Relaxed point defects in BiCuP2Se6 (P-31c)

Each is one defect in a periodic cell, named by the atoms that it adds and removes. Nearby atoms may have rearranged, and its site needn't be the most stable one. Unless it was free, the lattice is the bulk crystal's, which may come from another functional.

P in place of one Cu atom (Bi6Cu5P13Se36, charge +1, atomic moments summing to 0.6 μB), loosely relaxed in r2SCAN+rVV10:
60
Lattice="9.8091 5.6633 0 0 11.3265 0 0 0 13.3082" pbc="T T T"
Se 9.076 15.087 1.423
Se 5.349 5.872 1.467
Se 5.713 9.489 1.515
Se 8.698 11.528 1.484
Se 2.483 3.839 1.641
Se 8.698 7.42 1.598
Se 5.321 12.893 1.647
Se 2.252 7.278 1.725
Se 1.935 11.59 1.783
P 0.104 7.551 2.144
P 6.517 7.549 2.154
P 3.267 1.943 2.404
Bi 6.562 15.067 3.116
Bi 9.798 9.586 3.293
Bi 3.31 9.434 3.387
Cu 6.115 11.173 3.386
P 9.744 5.891 3.458
Cu 2.908 5.477 3.567
P 6.503 7.574 4.402
P 9.759 13.22 4.395
P 3.329 1.995 4.657
Se 0.775 1.647 5.019
Se 4.41 3.918 4.971
Se 7.592 5.733 5.031
Se 7.386 9.5 4.97
Se 7.666 13.024 4.964
Se 4.427 7.373 5.068
Se 0.912 9.439 5.097
Se 1.125 5.849 5.177
Se 4.474 11.507 5.181
Se 2.056 3.885 8.1
Se 5.312 5.491 8.243
Se 2.03 11.116 8.247
Se 8.608 11.145 8.171
Se 8.613 15.291 8.189
Se 2.424 7.446 8.33
Se 8.875 7.467 8.278
Se 5.362 9.663 8.257
Se 5.647 13.142 8.288
P 9.8 9.392 8.785
P 6.538 15.08 8.837
P 3.282 9.407 8.872
Cu 0.19 11.279 9.946
Cu 6.889 11.431 9.922
Cu 3.644 5.818 10.042
Bi 6.527 7.561 9.991
Bi 3.26 13.206 9.966
Bi 9.807 13.197 9.964
P 0.005 3.778 11.05
P 3.257 9.447 11.13
P 6.543 15.102 11.096
Se 1.285 5.466 11.608
Se 7.812 5.479 11.642
Se 7.695 9.69 11.64
Se 0.811 1.848 11.705
Se 4.419 3.985 11.665
Se 1.14 9.624 11.692
Se 4.453 11.17 11.725
Se 7.374 13.174 11.735
Se 4.146 7.56 11.818

P in place of one Se atom (Bi6Cu6P13Se35, charge +1), loosely relaxed in r2SCAN+rVV10:
60
Lattice="9.8091 5.6633 0 0 11.3265 0 0 0 13.3082" pbc="T T T"
Se 2.411 3.782 1.512
Se 5.673 9.445 1.521
Se 8.969 15.116 1.542
Se 5.293 5.834 1.587
Se 2.019 11.499 1.601
Se 8.559 11.507 1.611
Se 2.122 7.311 1.696
Se 8.667 7.313 1.664
Se 5.401 12.969 1.686
P 6.519 7.534 2.184
P 3.253 13.198 2.192
P 9.79 13.199 2.224
Bi 6.528 3.808 3.325
Bi 3.244 9.463 3.331
Bi 9.78 9.464 3.322
Cu 2.909 5.529 3.365
Cu 9.458 5.57 3.371
Cu 6.174 11.205 3.371
P 6.482 7.586 4.444
P 3.199 1.929 4.453
P 9.749 13.252 4.482
Se 4.086 3.897 4.97
Se 0.832 9.544 5.002
Se 7.363 9.55 4.971
Se 1.12 1.698 5.077
Se 1.156 5.874 5.135
Se 7.706 5.888 5.123
Se 4.404 7.358 5.075
Se 4.431 11.559 5.127
Se 7.67 13.03 5.1
Se 2.118 11.083 8.138
Se 5.37 5.411 8.196
Se 5.437 9.61 8.245
Se 8.656 11.047 8.208
Se 8.669 15.265 8.233
Se 2.123 3.941 8.295
Se 2.439 7.423 8.303
Se 5.716 13.076 8.326
P 9.014 7.403 8.389
P 3.34 9.384 8.841
P 0.021 3.639 8.896
P 6.592 15.046 8.861
Cu 0.33 0.33 9.868
Cu 3.566 5.814 9.937
Bi 6.732 7.512 9.897
Cu 6.893 11.417 9.939
Bi 0.02 7.513 9.97
Bi 3.299 13.167 9.976
P 0.005 3.799 11.142
P 3.252 9.415 11.1
P 6.542 15.082 11.125
Se 1.083 9.777 11.507
Se 4.386 3.992 11.623
Se 1.251 5.483 11.748
Se 7.663 9.643 11.653
Se 4.513 11.089 11.703
Se 0.838 1.85 11.797
Se 7.766 5.423 11.761
Se 3.969 7.489 11.799
Se 7.365 13.147 11.767

P in place of one Se atom (Bi6Cu6P13Se35, charge -1), loosely relaxed in r2SCAN+rVV10:
60
Lattice="9.8091 5.6633 0 0 11.3265 0 0 0 13.3082" pbc="T T T"
Se 2.416 3.789 1.543
Se 5.686 9.424 1.523
Se 8.923 15.064 1.497
Se 5.325 5.83 1.586
Se 2.054 11.52 1.578
Se 8.599 11.475 1.594
Se 2.133 7.314 1.669
Se 8.689 7.28 1.714
Se 5.405 12.97 1.673
P 6.541 7.517 2.211
P 3.272 13.202 2.214
P 9.806 13.176 2.199
Bi 6.509 3.786 3.334
Bi 3.246 9.454 3.318
Cu 9.226 5.356 3.364
Cu 2.74 5.465 3.367
Bi 9.797 9.43 3.353
Cu 6.023 11.109 3.351
P 3.231 1.924 4.477
P 6.486 7.585 4.47
P 9.747 13.24 4.457
Se 4.132 3.86 5.02
Se 0.831 9.533 4.978
Se 7.393 9.522 5.006
Se 1.174 1.715 5.135
Se 4.411 7.375 5.082
Se 4.425 11.514 5.142
Se 7.678 13.012 5.071
Se 1.143 5.863 5.157
Se 7.66 5.852 5.169
Se 8.611 15.204 8.148
Se 5.375 5.461 8.217
Se 5.427 9.588 8.232
Se 2.148 11.132 8.166
Se 8.672 11.147 8.226
Se 2.097 3.978 8.267
Se 2.409 7.488 8.297
P 8.967 7.491 8.289
Se 5.669 13.117 8.281
P 6.569 15.043 8.844
P 9.802 9.34 8.858
P 3.35 9.403 8.874
Cu 0.518 0.682 9.744
Cu 3.701 5.899 9.948
Bi 6.775 7.534 9.877
Cu 6.975 11.452 9.948
Bi 0.029 7.579 9.983
Bi 3.297 13.219 9.96
P 0.032 3.822 11.121
P 3.263 9.43 11.132
P 6.56 15.077 11.113
Se 1.124 9.761 11.566
Se 4.434 3.998 11.651
Se 7.803 5.402 11.74
Se 1.26 5.518 11.725
Se 7.708 9.62 11.677
Se 4.52 11.124 11.697
Se 0.913 1.906 11.808
Se 4.076 7.517 11.787
Se 7.386 13.138 11.752

Se in place of one Bi atom (Bi5Cu6P12Se37, charge +1), loosely relaxed in r2SCAN+rVV10:
60
Lattice="9.8091 5.6633 0 0 11.3265 0 0 0 13.3082" pbc="T T T"
Se 5.427 5.895 1.441
Se 2.242 3.646 1.466
Se 8.651 7.743 1.481
Se 9.012 14.998 1.504
Se 5.514 9.541 1.638
Se 8.724 11.387 1.664
Se 5.307 12.932 1.698
Se 1.963 11.36 1.761
Se 2.246 7.206 1.892
P 6.516 7.641 2.117
P 3.185 13.155 2.242
P 0.075 7.487 2.286
Cu 9.543 5.942 2.783
Bi 6.501 3.827 3.223
Se 9.694 9.566 3.33
Cu 2.531 5.173 3.36
Bi 3.226 9.379 3.54
Cu 6.007 11.149 3.569
P 6.645 7.524 4.348
P 3.16 2.035 4.471
P 9.652 13.156 4.513
Se 8.003 5.825 4.787
Se 4.106 4.017 4.873
Se 7.49 9.533 4.856
Se 1.065 1.941 5.047
Se 7.525 12.999 4.999
Se 0.896 5.599 5.107
Se 4.667 7.313 5.183
Se 0.847 9.253 5.271
Se 4.278 11.626 5.253
Se 2.111 4 8.231
Se 5.421 5.462 8.195
Se 2.06 11.114 8.23
Se 8.646 11.164 8.181
Se 8.658 15.233 8.229
Se 8.941 7.5 8.273
Se 5.391 9.684 8.264
Se 5.659 13.132 8.344
Se 2.473 7.418 8.384
P 0.035 3.766 8.84
P 3.31 9.412 8.88
P 6.588 15.054 8.879
Cu 6.951 11.449 9.925
Bi 3.266 1.9 9.995
Cu 3.808 5.913 10.012
Bi 0.034 7.532 10.014
Bi 6.565 7.551 9.981
Cu 0.362 11.465 9.955
P 6.557 3.79 11.135
P 3.279 9.476 11.141
P 9.794 9.455 11.108
Se 4.411 4.028 11.646
Se 7.657 9.708 11.634
Se 0.805 1.847 11.746
Se 1.239 5.453 11.746
Se 7.829 5.487 11.681
Se 1.153 9.653 11.685
Se 4.468 11.194 11.745
Se 4.18 7.592 11.837
Se 7.385 13.182 11.769

Se in place of one Bi atom (Bi5Cu6P12Se37, charge -1), loosely relaxed in r2SCAN+rVV10:
60
Lattice="9.8091 5.6633 0 0 11.3265 0 0 0 13.3082" pbc="T T T"
Se 2.321 3.693 1.422
Se 8.621 7.022 1.406
Se 5.745 9.384 1.458
Se 2.049 11.44 1.539
Se 8.887 14.865 1.471
Se 5.165 5.828 1.689
Se 2.149 7.163 1.745
Se 5.384 12.996 1.664
Se 8.605 11.327 1.793
P 6.608 7.432 2.075
P 3.209 13.176 2.157
P 0.051 7.446 2.32
Cu 9.273 5.46 3.182
Bi 6.478 3.801 3.341
Bi 3.277 9.4 3.269
Cu 5.909 11.08 3.26
Cu 2.27 5.017 3.409
Se 9.513 9.721 3.374
P 6.607 7.636 4.347
P 3.132 1.929 4.423
P 0.079 7.689 4.571
Se 7.552 9.657 4.838
Se 0.823 9.781 4.794
Se 4.012 3.922 4.894
Se 1.104 1.753 5.054
Se 7.744 5.922 5.085
Se 4.391 11.526 5.074
Se 4.59 7.57 5.168
Se 7.799 13.118 5.167
Se 1.514 6.287 5.384
Se 2.203 11.087 8.135
Se 5.649 13.234 8.123
Se 2.084 3.909 8.179
Se 5.423 5.542 8.209
Se 8.661 11.09 8.168
Se 8.682 15.318 8.241
Se 8.943 7.402 8.375
Se 2.505 7.476 8.408
Se 5.524 9.654 8.421
P 6.591 15.097 8.795
P 0.039 3.707 8.866
P 3.39 9.419 8.959
Cu 6.816 11.486 9.746
Cu 0.655 11.675 9.903
Bi 3.306 13.225 9.922
Cu 3.836 6.028 10.048
Bi 0.029 7.543 9.962
Bi 6.621 7.482 10.145
P 0.039 3.793 11.123
P 6.505 15.057 11.055
P 3.249 9.505 11.201
Se 4.379 4.006 11.582
Se 1.069 9.718 11.589
Se 7.311 13.066 11.597
Se 1.259 5.497 11.71
Se 7.756 9.655 11.74
Se 0.961 1.895 11.774
Se 4.436 11.211 11.813
Se 7.684 5.351 11.885
Se 4.119 7.608 11.912

Se in place of one Bi atom (Bi5Cu6P12Se37, charge -3), loosely relaxed in r2SCAN+rVV10:
60
Lattice="9.8091 5.6633 0 0 11.3265 0 0 0 13.3082" pbc="T T T"
Se 2.209 3.648 1.17
Se 1.997 11.412 1.342
Se 5.305 12.942 1.366
Se 8.987 15.076 1.357
Se 5.123 5.971 1.523
Se 5.681 9.529 1.648
Se 8.577 7.393 1.691
Se 8.413 11.46 1.739
P 3.175 1.839 1.873
Se 1.998 7.063 1.953
P 6.485 7.569 2.214
P 9.642 13.158 2.237
Bi 6.31 3.795 3.008
Cu 2.051 4.852 3.178
Cu 8.939 5.529 3.168
Bi 3.162 9.461 3.253
Cu 6.892 11.038 3.664
P 3.176 1.865 4.157
P 6.344 7.604 4.49
P 9.527 13.645 4.46
Se 3.983 3.892 4.625
Se 0.629 10.037 4.735
Se 4.557 11.554 4.788
Se 1.176 1.644 4.894
Se 0.649 4.625 5.049
Se 7.334 5.708 5.038
Se 7.454 13.196 5.005
Se 4.213 7.478 5.07
Se 7.625 9.253 5.084
Se 1.109 6.846 5.685
Se 2.106 3.82 8.132
Se 2.27 11.022 8.067
Se 5.504 9.555 8.23
Se 8.635 11.058 8.182
Se 8.671 15.288 8.198
Se 5.322 5.408 8.324
Se 8.963 7.355 8.31
Se 5.731 13.1 8.282
Se 2.608 7.342 8.528
P 0.05 3.66 8.794
P 3.451 9.339 8.893
P 6.612 15.031 8.858
Cu 0.697 11.544 9.844
Bi 0.056 7.502 9.932
Bi 6.613 7.473 10.049
Cu 7.077 11.479 10.033
Bi 3.32 13.183 9.956
Cu 3.83 5.844 10.345
P 0.064 3.737 11.049
P 3.349 9.469 11.135
P 6.595 15.05 11.121
Se 1.302 5.458 11.624
Se 1.176 9.666 11.569
Se 0.91 1.817 11.724
Se 4.476 3.873 11.747
Se 7.77 9.61 11.692
Se 4.551 11.166 11.738
Se 7.762 5.422 11.805
Se 7.506 13.15 11.781
Se 4.228 7.626 11.979

Se in place of one Bi atom (Bi5Cu6P12Se37, charge -2, atomic moments summing to 0.7 μB), loosely relaxed in r2SCAN+rVV10:
60
Lattice="9.8091 5.6633 0 0 11.3265 0 0 0 13.3082" pbc="T T T"
Se 2.225 3.657 1.138
Se 2.037 11.412 1.341
Se 5.337 12.98 1.418
Se 5.176 5.972 1.505
Se 8.998 15.122 1.462
Se 5.671 9.535 1.633
Se 8.611 7.441 1.688
Se 8.455 11.481 1.694
P 3.192 1.862 1.872
Se 2.016 7.069 1.919
P 6.518 7.585 2.19
P 9.665 13.167 2.237
Bi 6.342 3.837 3.038
Cu 2.167 4.879 3.186
Bi 3.179 9.453 3.243
Cu 9.204 5.711 3.281
Cu 6.901 11.12 3.585
P 3.132 1.876 4.143
P 6.371 7.612 4.457
P 9.568 13.564 4.473
Se 3.922 3.918 4.648
Se 1.062 1.639 4.777
Se 0.676 9.914 4.822
Se 4.492 11.599 4.825
Se 0.641 4.442 4.953
Se 7.477 13.189 5.022
Se 7.414 5.772 5.06
Se 4.27 7.45 5.059
Se 7.474 9.368 5.131
Se 1.101 6.685 5.671
Se 2.238 11.061 8.116
Se 2.119 3.878 8.185
Se 8.613 11.059 8.207
Se 8.657 15.302 8.193
Se 5.297 5.41 8.326
Se 8.977 7.373 8.297
Se 5.496 9.597 8.26
Se 5.735 13.096 8.308
Se 2.588 7.377 8.488
P 0.047 3.675 8.8
P 3.429 9.366 8.884
P 6.597 15.042 8.86
Cu 0.553 11.421 9.833
Bi 0.044 7.506 9.926
Bi 6.609 7.473 10.026
Cu 6.968 11.402 10.03
Bi 3.317 13.176 9.982
Cu 3.708 5.709 10.318
P 0.049 3.727 11.057
P 3.338 9.447 11.129
P 6.606 15.039 11.12
Se 1.285 5.464 11.618
Se 1.173 9.638 11.587
Se 0.886 1.805 11.709
Se 7.755 9.598 11.693
Se 4.541 11.16 11.728
Se 4.492 3.852 11.77
Se 7.778 5.426 11.768
Se 7.517 13.148 11.778
Se 4.221 7.592 11.92

Se in place of one Cu atom (Bi6Cu5P12Se37, charge +1), loosely relaxed in r2SCAN+rVV10:
60
Lattice="9.8091 5.6633 0 0 11.3265 0 0 0 13.3082" pbc="T T T"
Se 9.025 14.791 1.143
Se 2.382 3.776 1.528
Se 5.265 5.804 1.542
Se 5.564 9.404 1.464
Se 8.631 11.332 1.61
Se 2.031 11.538 1.568
Se 5.383 12.946 1.615
Se 8.556 7.324 1.697
Se 2.215 7.188 1.751
P 0.047 7.394 2.112
P 3.25 1.891 2.224
P 6.38 7.51 2.219
Bi 6.65 15.036 3.102
Bi 3.152 9.492 3.302
Cu 5.936 11.025 3.264
Bi 0.048 3.786 3.444
Cu 2.745 5.317 3.463
Se 9.045 5.539 3.456
P 9.697 13.187 4.387
P 3.297 1.962 4.485
P 6.387 7.724 4.5
Se 4.297 3.884 4.901
Se 7.322 9.662 4.938
Se 0.767 9.443 5.047
Se 7.636 13.049 5.026
Se 4.344 7.439 5.128
Se 4.416 11.505 5.113
Se 1.11 5.844 5.185
Se 1.306 1.878 5.306
Se 7.558 6.06 5.434
Se 2.177 11.161 8.148
Se 5.426 5.53 8.159
Se 5.448 9.602 8.212
Se 5.669 13.189 8.223
Se 8.672 15.294 8.181
Se 2.162 4.082 8.321
Se 2.414 7.504 8.282
Se 8.631 11.146 8.254
Se 9.046 7.5 8.376
P 3.356 9.421 8.812
P 6.6 15.092 8.802
P 0.082 3.8 8.931
Cu 3.703 5.794 9.918
Cu 6.893 11.404 9.946
Cu 0.573 11.614 9.941
Bi 0.041 7.569 9.995
Bi 6.606 7.552 10.007
Bi 3.328 13.233 9.967
P 3.318 9.472 11.064
P 6.564 15.107 11.067
P 0.043 3.826 11.188
Se 4.439 4.049 11.619
Se 1.19 9.728 11.589
Se 4.578 11.159 11.649
Se 7.823 5.44 11.703
Se 4.134 7.537 11.714
Se 7.72 9.64 11.73
Se 7.356 13.148 11.683
Se 0.928 1.919 11.836
Se 1.228 5.55 11.785

Se in place of one Cu atom (Bi6Cu5P12Se37, charge -1), loosely relaxed in r2SCAN+rVV10:
60
Lattice="9.8091 5.6633 0 0 11.3265 0 0 0 13.3082" pbc="T T T"
Se 8.37 7.686 1.095
Se 9.182 14.856 1.309
Se 2.471 3.798 1.486
Se 5.361 9.406 1.511
Se 5.307 5.783 1.557
Se 8.721 11.353 1.553
Se 1.851 11.639 1.643
Se 5.371 12.901 1.578
Se 2.272 7.179 1.805
P 6.445 7.558 2.08
P 0.12 7.375 2.219
P 3.263 13.199 2.171
Bi 6.83 15.094 3.076
Bi 9.776 9.206 3.175
Cu 5.898 11.049 3.193
Bi 3.038 9.534 3.331
Cu 2.855 5.279 3.466
Se 8.782 5.509 3.843
P 3.317 1.995 4.45
P 6.375 7.773 4.404
P 0.017 7.383 4.507
Se 7.382 9.698 4.767
Se 4.392 3.869 4.88
Se 1.051 5.491 5.044
Se 7.706 13.018 4.994
Se 4.324 7.655 5.081
Se 4.427 11.532 5.094
Se 1.311 1.835 5.233
Se 1.123 8.986 5.451
Se 7.303 6.121 5.575
Se 8.774 11.16 8.047
Se 8.593 15.322 8.13
Se 2.148 11.114 8.2
Se 2.2 4.019 8.29
Se 5.296 5.497 8.293
Se 5.45 9.628 8.269
Se 5.641 13.167 8.269
Se 2.507 7.425 8.416
Se 9.034 7.482 8.362
P 0.113 3.787 8.841
P 6.556 15.102 8.842
P 3.364 9.401 8.887
Cu 7.017 11.511 9.65
Bi 0.016 7.596 9.932
Bi 6.606 7.55 10.031
Cu 0.566 11.632 10.046
Bi 3.307 13.213 10.012
Cu 3.697 5.839 10.174
P 3.306 9.471 11.139
P 9.807 9.559 11.091
P 6.569 15.095 11.103
Se 7.645 9.835 11.506
Se 1.154 9.685 11.626
Se 4.448 3.96 11.709
Se 7.794 5.45 11.748
Se 1.23 5.594 11.695
Se 7.392 13.149 11.669
Se 0.856 2.01 11.845
Se 4.462 11.181 11.8
Se 4.203 7.594 11.86

Se in place of one P atom (Bi6Cu6P11Se37, charge +1), loosely relaxed in r2SCAN+rVV10:
60
Lattice="9.8091 5.6633 0 0 11.3265 0 0 0 13.3082" pbc="T T T"
Se 5.75 9.47 1.427
Se 8.957 15.096 1.436
Se 5.321 5.883 1.5
Se 2.021 11.609 1.5
Se 2.483 3.914 1.598
Se 2.114 7.292 1.593
Se 5.39 12.977 1.593
Se 8.743 7.282 1.692
Se 8.51 11.498 1.654
P 3.276 1.938 2.148
P 6.575 7.551 2.107
P 9.801 13.196 2.145
Bi 6.508 3.801 3.223
Bi 3.246 9.517 3.168
Bi 0.026 3.784 3.315
Cu 6.175 11.153 3.264
Cu 9.232 5.371 3.353
Cu 3.013 5.689 3.543
P 3.275 1.934 4.417
P 6.47 7.616 4.356
P 9.786 13.313 4.403
Se 7.414 9.524 4.948
Se 0.875 9.628 4.871
Se 4.206 3.843 5
Se 4.362 7.442 4.955
Se 4.465 11.491 5.004
Se 1.221 1.768 5.12
Se 1.142 5.915 5.118
Se 7.573 5.858 5.075
Se 7.729 13.159 5.077
Se 2.353 7.645 8.012
Se 8.494 15.42 7.988
Se 2.293 11.256 8.055
Se 5.498 9.567 8.164
Se 5.79 13.164 8.155
Se 5.128 5.46 8.275
Se 8.878 6.448 8.372
Se 8.382 11.249 8.35
Se 2.365 4.304 8.462
Se 0.047 3.719 8.617
P 3.377 9.442 8.663
P 6.421 3.795 8.845
Bi 0.069 7.601 9.87
Bi 3.381 13.21 9.932
Bi 6.543 7.366 9.956
Cu 0.79 11.697 10.018
Cu 6.741 11.218 10.21
Cu 3.106 5.399 10.597
P 3.306 9.441 10.908
P 9.79 9.461 11.096
P 6.549 15.062 11.126
Se 1.187 9.748 11.497
Se 4.098 7.51 11.625
Se 4.548 11.13 11.593
Se 7.724 9.474 11.745
Se 7.49 13.16 11.682
Se 1.047 1.997 11.796
Se 7.726 5.419 11.781
Se 1.004 5.63 11.798
Se 4.47 3.813 11.866

Se in place of one P atom (Bi6Cu6P11Se37, charge -1), loosely relaxed in r2SCAN+rVV10:
60
Lattice="9.8091 5.6633 0 0 11.3265 0 0 0 13.3082" pbc="T T T"
Se 8.942 15.065 1.46
Se 2.405 3.79 1.568
Se 5.307 5.89 1.583
Se 2.151 7.332 1.648
Se 5.711 9.489 1.589
Se 2.014 11.512 1.638
Se 8.639 11.46 1.561
Se 5.373 12.978 1.633
Se 8.673 7.334 1.691
P 0.016 7.516 2.171
P 6.54 7.558 2.232
P 3.258 13.199 2.227
Bi 6.515 3.803 3.266
Cu 9.295 5.393 3.266
Bi 3.265 9.448 3.341
Cu 2.829 5.513 3.374
Bi 9.804 9.436 3.375
Cu 6.144 11.254 3.374
P 9.748 13.245 4.425
P 3.256 1.931 4.488
P 6.503 7.562 4.489
Se 4.172 3.866 5.002
Se 0.811 9.542 4.964
Se 7.648 12.986 4.963
Se 7.693 5.811 5.101
Se 1.168 5.885 5.128
Se 4.42 7.346 5.089
Se 7.418 9.479 5.073
Se 4.456 11.521 5.136
Se 1.2 1.733 5.165
Se 8.77 11.636 8.074
Se 8.506 15.089 8.126
Se 5.474 9.541 8.203
Se 2.265 11.177 8.179
Se 2.405 4.019 8.298
Se 5.28 5.396 8.308
Se 2.393 7.573 8.263
Se 0.016 3.674 8.372
Se 8.839 6.868 8.456
Se 5.573 13.066 8.459
P 3.406 9.424 8.869
P 6.498 15.007 8.951
Cu 7.213 11.748 9.864
Cu 3.241 5.701 9.977
Bi 6.621 7.433 9.953
Bi 0.026 7.652 9.989
Cu 0.612 11.549 9.959
Bi 3.264 13.209 10.12
P 9.766 9.487 10.964
P 3.292 9.466 11.148
P 6.546 15.091 11.221
Se 7.633 9.814 11.399
Se 1.231 5.479 11.607
Se 1.181 9.868 11.668
Se 0.708 1.964 11.804
Se 4.438 3.972 11.798
Se 7.769 5.439 11.827
Se 3.986 7.496 11.766
Se 4.577 11.096 11.785
Se 7.448 13.194 11.863
